Relaxed structures: R-3m RbDyO2(10-14) on Fd-3m Si(111)

2 cells of RbDyO2(10-14) on 4 of Si(111), with [1-210] along [1-21]; the film is strained by +0.9% and −4.1% in the plane and +0.8% along its normal. The learned potential PET-MAD placed the film on the substrate, for up to three pairs of terminations. DFT then relaxed up to 6 Å on each side of the interface, with the rest of the substrate held and the rest of the film rigid, and the same atoms of each slab alone.

The interface (16 Dy, 4 H, 32 O, 16 Rb and 64 Si atoms), relaxed in r2SCAN+rVV10:
132
Lattice="0 6.6516 0 -7.6806 0 0 0 0 60.48" pbc="T T F"
H -7.669 0.006 7.511
H -3.829 0.006 7.511
H -5.749 3.332 7.511
H -1.909 3.332 7.511
Si -7.672 0.004 9.004
Si -3.832 0.004 9.004
Si -5.752 3.33 9.004
Si -1.912 3.33 9.004
Si -5.753 1.111 9.761
Si -1.913 1.111 9.761
Si -7.673 4.437 9.761
Si -3.833 4.437 9.761
Si -5.751 1.112 12.11
Si -1.911 1.112 12.11
Si -7.671 4.438 12.11
Si -3.831 4.438 12.11
Si -7.671 2.22 12.889
Si -3.831 2.22 12.889
Si -5.751 5.546 12.889
Si -1.911 5.546 12.889
Si -3.84 2.217 15.236
Si 0 2.217 15.236
Si -5.76 5.543 15.236
Si -1.92 5.543 15.236
Si -3.84 0 16.02
Si 0 0 16.02
Si -5.76 3.326 16.02
Si -1.92 3.326 16.02
Si -3.84 0 18.371
Si 0 0 18.371
Si -5.76 3.326 18.371
Si -1.92 3.326 18.371
Si -5.76 1.109 19.155
Si -1.92 1.109 19.155
Si -3.84 4.434 19.155
Si 0 4.434 19.155
Si -5.76 1.109 21.507
Si -1.92 1.109 21.507
Si -3.84 4.434 21.507
Si 0 4.434 21.507
Si -3.84 2.217 22.291
Si 0 2.217 22.291
Si -5.76 5.543 22.291
Si -1.92 5.543 22.291
Si -3.84 2.217 24.643
Si 0 2.217 24.643
Si -5.76 5.543 24.643
Si -1.92 5.543 24.643
Si -3.84 0 25.427
Si 0 0 25.427
Si -5.76 3.326 25.427
Si -1.92 3.326 25.427
Si -7.645 0.009 27.783
Si -5.812 3.325 27.809
Si -1.918 3.314 27.787
Si -3.824 6.645 27.758
Si -1.902 1.075 28.537
Si -3.856 4.418 28.495
Si -5.706 1.107 28.597
Si -0.055 4.48 28.637
Si -3.966 4.457 30.824
Si -1.794 1.1 30.88
Si -5.667 1.116 30.964
Si -0.121 4.501 31.019
Si -7.591 2.257 31.655
Si -3.643 2.263 31.65
Si -5.8 5.537 31.794
Si -2.217 5.596 31.87
O -3.367 2.31 33.348
O -2.726 5.636 33.547
Rb -0.341 0.515 34.222
Dy -4.521 0.601 34.28
Rb -0.392 3.931 34.313
Dy -4.523 4.014 34.276
O -5.785 2.305 34.828
O -5.855 5.635 34.974
O -4.096 0.639 36.543
O -4.099 3.966 36.56
Dy -5.656 2.299 37.047
Rb -1.762 2.288 37.03
Rb -1.76 5.623 36.981
Dy -5.634 5.623 37.104
O -7.159 0.646 37.376
O -7.159 3.95 37.373
O -5.682 2.294 39.405
O -5.682 5.62 39.405
Dy -7.21 0.633 39.66
Rb -3.371 0.634 39.662
Dy -7.21 3.959 39.66
Rb -3.371 3.96 39.662
O -1.059 2.3 39.916
O -1.059 5.625 39.916
O -7.274 0.631 41.98
O -7.274 3.957 41.98
Rb -4.963 2.297 42.236
Dy -1.121 2.296 42.235
Rb -4.963 5.623 42.236
Dy -1.121 5.622 42.235
O -2.651 0.637 42.491
O -2.651 3.963 42.491
O -1.186 2.294 44.554
O -1.186 5.62 44.554
Rb -6.555 0.634 44.811
Dy -2.714 0.633 44.809
Rb -6.555 3.96 44.811
Dy -2.714 3.959 44.809
O -4.243 2.3 45.065
O -4.243 5.625 45.065
O -2.778 0.631 47.129
O -2.778 3.957 47.129
Dy -4.306 2.296 47.384
Rb -0.467 2.297 47.385
Dy -4.306 5.622 47.384
Rb -0.467 5.623 47.385
O -5.836 0.637 47.64
O -5.836 3.963 47.64
O -4.376 2.298 49.698
O -4.376 5.623 49.698
Dy -5.863 0.634 49.987
Rb -2.128 0.633 49.988
Dy -5.863 3.96 49.987
Rb -2.128 3.959 49.988
O -7.427 2.297 50.195
O -7.427 5.623 50.195
O -6.019 0.632 52.284
O -6.019 3.958 52.284
Dy -7.606 2.297 52.387
Dy -7.606 5.622 52.387
O -1.353 0.632 52.654
O -1.353 3.958 52.654
Rb -3.717 2.296 52.952
Rb -3.717 5.621 52.952

The strained slab of R-3m RbDyO2(10-14) alone (16 Dy, 32 O and 16 Rb atoms), relaxed in r2SCAN+rVV10:
64
Lattice="0 6.6516 0 -7.6806 0 0 0 0 32" pbc="T T F"
Rb -0.119 0.621 6.647
Rb -0.119 3.947 6.647
O -2.496 2.284 6.892
O -2.496 5.61 6.892
Dy -3.925 0.621 7.168
Dy -3.925 3.947 7.168
O -5.505 2.284 7.259
O -5.505 5.61 7.259
O -4.095 0.621 9.336
O -4.095 3.947 9.336
Dy -5.669 2.284 9.554
Rb -1.723 2.284 9.565
Dy -5.669 5.61 9.554
Rb -1.723 5.61 9.565
O -7.156 0.622 9.816
O -7.156 3.947 9.816
O -5.7 2.283 11.882
O -5.7 5.609 11.882
Dy -7.228 0.622 12.137
Rb -3.389 0.623 12.138
Dy -7.228 3.948 12.137
Rb -3.389 3.949 12.138
O -1.077 2.289 12.393
O -1.077 5.614 12.393
O -7.293 0.62 14.456
O -7.293 3.946 14.456
Rb -4.981 2.286 14.713
Dy -1.14 2.285 14.711
Rb -4.981 5.612 14.713
Dy -1.14 5.611 14.711
O -2.669 0.626 14.967
O -2.669 3.952 14.967
O -1.204 2.283 17.031
O -1.204 5.609 17.031
Rb -6.574 0.623 17.287
Dy -2.732 0.622 17.286
Rb -6.574 3.949 17.287
Dy -2.732 3.948 17.286
O -4.262 2.289 17.542
O -4.262 5.614 17.542
O -2.797 0.62 19.605
O -2.797 3.946 19.605
Dy -4.324 2.285 19.861
Rb -0.485 2.286 19.862
Dy -4.324 5.611 19.861
Rb -0.485 5.612 19.862
O -5.854 0.626 20.116
O -5.854 3.952 20.116
O -4.394 2.287 22.174
O -4.394 5.612 22.174
Dy -5.881 0.623 22.463
Rb -2.146 0.622 22.465
Dy -5.881 3.949 22.463
Rb -2.146 3.948 22.465
O -7.445 2.286 22.672
O -7.445 5.612 22.672
O -6.037 0.621 24.761
O -6.037 3.947 24.761
Dy -7.624 2.286 24.864
Dy -7.624 5.611 24.864
O -1.372 0.621 25.131
O -1.372 3.947 25.131
Rb -3.735 2.284 25.429
Rb -3.735 5.61 25.429
